Relaxed point defects in LaCuOS (P4/nmm)

Each is one defect in a periodic cell, named by the atoms that it adds and removes. Nearby atoms may have rearranged, and its site needn't be the most stable one. Unless it was free, the lattice is the bulk crystal's, which may come from another functional.

K in place of one Cu atom (Cu15KLa16O16S16), loosely relaxed in r2SCAN:
64
Lattice="-7.9599 -7.9599 0 7.9599 -7.9599 0 0 -7.9599 8.5332" pbc="T T T"
Cu 0.834 -12.754 0.017
Cu -2.812 -9.12 0.007
Cu 1.039 -8.911 0.001
Cu 4.946 -8.911 0.011
Cu -0.853 -6.966 0.04
Cu 6.807 -6.956 0.047
Cu 1.037 -5.016 0.002
Cu 4.941 -5.005 0.006
Cu -2.813 -4.806 0.002
S -1.04 -12.931 1.378
S 2.993 -12.601 1.402
S -4.965 -9.281 1.409
S -0.934 -8.953 1.375
S 6.92 -8.958 1.377
S 2.99 -8.881 1.398
S -0.936 -4.974 1.375
S 2.991 -5.038 1.392
La -3.011 -14.925 3.03
La 0.965 -14.929 2.989
La -6.961 -10.968 3.014
La -2.985 -10.968 3.013
La 0.998 -10.91 3.01
La 4.982 -10.913 3.014
La -2.944 -6.968 2.995
La 1.018 -6.961 3.033
O 1.004 -16.905 4.238
O -0.973 -14.922 4.224
O 2.985 -14.921 4.179
O 1.004 -12.941 4.231
O 4.97 -12.941 4.235
O -2.991 -8.946 4.239
O -1.017 -6.962 4.232
O -0.992 -18.901 4.266
O -2.989 -16.904 4.298
O -4.976 -14.925 4.346
O -6.955 -12.941 4.298
O -2.987 -12.941 4.293
O -4.974 -10.965 4.307
O -0.994 -10.943 4.263
O 2.986 -10.92 4.304
O 1.003 -8.943 4.299
La -0.969 -16.914 5.521
La 2.987 -16.888 5.496
La 2.987 -12.956 5.498
La -4.97 -12.902 5.529
La -0.97 -12.931 5.523
La 6.938 -12.929 5.522
La -1.027 -8.955 5.524
La 2.987 -8.986 5.538
S -7.291 -14.928 7.114
S -2.671 -14.92 7.114
S 1.064 -14.924 7.124
S 4.902 -14.922 7.129
S 0.983 -10.995 7.148
S -2.984 -18.953 7.155
S 0.987 -18.852 7.151
S -2.984 -10.889 7.154
Cu -0.996 -18.904 8.523
Cu 2.985 -18.738 8.466
K -4.978 -14.922 8.532
Cu 2.984 -14.922 8.53
Cu 2.971 -11.084 8.459
Cu -0.996 -10.942 8.524
Cu 0.83 -9.116 8.529

K in place of one Cu atom (Cu15KLa16O16S16, charge +2), loosely relaxed in r2SCAN:
64
Lattice="-7.9599 -7.9599 0 7.9599 -7.9599 0 0 -7.9599 8.5332" pbc="T T T"
Cu 4.958 -8.85 0.046
Cu 4.957 -4.979 0.001
Cu -0.949 -2.993 0.041
Cu 0.778 -1.122 0.012
K -4.974 -6.998 0.058
Cu 6.82 -6.995 0.08
Cu -2.792 -4.827 0.078
S -0.996 -8.989 1.303
S -1.041 -12.939 1.383
S 3.071 -12.567 1.365
S 6.902 -8.974 1.447
S 2.981 -8.83 1.403
S -0.885 -4.976 1.388
S 2.997 -5.027 1.379
S -4.99 -9.319 1.459
La 0.848 -7.119 2.726
La 0.963 -14.944 2.976
La -2.968 -14.844 2.991
La -6.876 -10.971 3.019
La -2.981 -10.969 3.025
La 1 -10.959 2.967
La 4.979 -10.91 3.038
La -2.982 -6.958 2.978
O 1.003 -16.932 4.231
O -0.984 -14.928 4.199
O 2.98 -14.92 4.183
O 1.013 -12.944 4.214
O -2.99 -8.939 4.238
O 1.014 -8.934 4.201
O -1.001 -6.942 4.169
O -0.9 -19.007 4.283
O -3.109 -16.792 4.296
O -2.994 -12.95 4.348
O 4.975 -12.938 4.26
O -0.983 -10.945 4.255
O 2.976 -10.909 4.312
O -5.441 -14.476 4.37
O -6.507 -13.394 4.354
O -4.976 -10.977 4.39
La -0.982 -16.904 5.497
La 2.989 -16.847 5.523
La 2.977 -12.954 5.514
La -0.922 -12.937 5.526
La -1.018 -8.95 5.499
La 2.882 -9.009 5.549
La 6.902 -13.02 5.559
La -4.748 -12.709 5.857
S -2.718 -14.889 7.048
S -2.978 -18.954 7.089
S -7.299 -14.964 7.143
S 1.025 -14.933 7.141
S 4.923 -14.9 7.131
S 1.005 -18.887 7.152
S 1.003 -10.958 7.153
S -2.912 -10.83 7.23
Cu 0.789 -20.78 8.49
Cu -1.011 -18.956 8.472
Cu 2.987 -18.636 8.521
Cu -2.862 -17.149 8.509
Cu 0.996 -16.904 8.479
Cu -0.961 -14.906 8.519
Cu 2.983 -14.885 8.492
Cu 1.056 -12.94 8.493
Cu 3.023 -11.064 8.458

K in place of one Cu atom (Cu15KLa16O16S16, charge -2), loosely relaxed in r2SCAN:
64
Lattice="-7.9599 -7.9599 0 7.9599 -7.9599 0 0 -7.9599 8.5332" pbc="T T T"
Cu 0.988 -12.914 0.003
Cu -0.872 -11.093 0.015
Cu 4.95 -8.898 0.002
Cu 2.96 -6.988 0.002
Cu 6.852 -7.041 0.049
Cu 4.982 -5.056 0.029
Cu 0.835 -1.128 0.043
Cu -1.67 -6.824 0.092
S -0.974 -4.961 1.322
S -0.969 -13.037 1.369
S 3.013 -12.692 1.364
S 6.88 -8.996 1.413
S 3.046 -8.927 1.405
S 2.97 -5.055 1.358
S -5.266 -9.309 1.565
S -0.644 -9.294 1.553
La -2.97 -10.914 2.918
La 0.995 -14.985 3.001
La -2.982 -14.917 3.002
La 1.102 -10.96 3.04
La -2.928 -6.992 2.967
La 1.016 -7.005 2.987
La -7.034 -10.986 3.078
La 4.997 -10.937 3.063
O -2.976 -12.859 4.07
O -0.96 -14.917 4.202
O 3.007 -14.947 4.209
O 1.076 -12.976 4.233
O -0.961 -10.923 4.237
O -2.971 -8.957 4.22
O -0.991 -6.987 4.228
O -2.976 -16.893 4.32
O 0.95 -16.912 4.338
O 4.991 -12.969 4.27
O -4.983 -10.938 4.263
O 1.071 -8.947 4.342
O 2.983 -6.966 4.255
O 0.964 -5.023 4.275
O -1.037 -18.895 4.38
O 3.056 -10.931 4.385
La -0.946 -12.872 5.444
La 2.989 -16.911 5.496
La 3.015 -12.982 5.543
La -4.941 -12.88 5.458
La -0.987 -8.966 5.498
La -1.022 -16.825 5.629
La 6.958 -12.964 5.563
La 3.033 -8.939 5.573
S -2.869 -14.379 6.692
S 1.037 -18.927 7.131
S 4.933 -14.934 7.131
S 0.978 -10.991 7.148
S -2.96 -10.775 7.101
S -7.187 -14.961 7.172
S 1.029 -14.947 7.162
S -2.975 -18.982 7.291
Cu 2.982 -18.755 8.463
Cu -2.385 -17.047 8.512
Cu 1.019 -16.861 8.511
K -4.72 -15.146 8.525
Cu 0.999 -12.988 8.516
Cu -2.986 -12.628 8.47
Cu 2.972 -10.975 8.509
Cu -0.996 -10.948 8.526

K in place of one Cu atom (Cu15KLa16O16S16, charge -1, atomic moments summing to 0.6 μB), relaxed in r2SCAN:
64
Lattice="-7.9599 -7.9599 0 7.9599 -7.9599 0 0 -7.9599 8.5332" pbc="T T T"
Cu 0.983 -12.908 0.006
Cu 4.962 -5.081 0.035
Cu -1.281 -7.05 0.081
Cu 6.839 -7.027 0.057
Cu 0.822 -1.146 0.075
S 3.024 -12.687 1.347
S -1 -12.964 1.368
S -0.82 -8.981 1.375
S 6.866 -8.988 1.409
S 3.016 -8.904 1.4
S -0.952 -4.975 1.364
S 2.976 -5.027 1.373
S -5.274 -9.296 1.605
La 0.979 -14.971 2.982
La -2.99 -14.917 3.015
La -3.021 -10.938 2.954
La 1.051 -10.907 2.965
La 4.991 -10.928 3.028
La -2.952 -6.973 2.986
La 1.031 -6.964 3.024
La -7.016 -10.991 3.085
O -0.965 -14.911 4.196
O 2.989 -14.933 4.198
O 4.973 -12.958 4.242
O -2.978 -12.886 4.183
O 1.048 -12.928 4.179
O -0.976 -10.899 4.176
O -2.989 -8.948 4.222
O -1.008 -6.975 4.231
O -2.978 -16.902 4.312
O 0.961 -16.911 4.327
O -4.959 -14.918 4.321
O -6.969 -12.972 4.337
O -4.979 -10.961 4.324
O 3.01 -10.927 4.302
O 1.03 -8.942 4.298
O -1.032 -18.908 4.356
La -0.929 -12.87 5.441
La 2.982 -16.893 5.515
La 2.989 -12.963 5.51
La -4.924 -12.903 5.543
La -1.002 -8.953 5.507
La 3.006 -8.979 5.544
La -0.995 -16.854 5.579
La 6.938 -12.969 5.572
S -2.679 -14.543 6.867
S 1.041 -14.903 7.148
S 4.924 -14.942 7.128
S 0.983 -10.972 7.15
S -2.951 -10.821 7.121
S -2.99 -19.06 7.19
S 1.023 -18.879 7.163
S -7.211 -14.939 7.178
Cu -0.875 -19.032 8.526
Cu -4.946 -18.881 8.524
Cu 3.038 -18.771 8.464
Cu -2.644 -17.228 8.512
Cu 1.09 -16.861 8.502
Cu 4.942 -16.865 8.53
K -4.756 -15.136 8.518
Cu 2.974 -14.922 8.529
Cu 1.014 -12.952 8.529
Cu -2.853 -12.742 8.484
Cu -0.991 -10.952 8.521
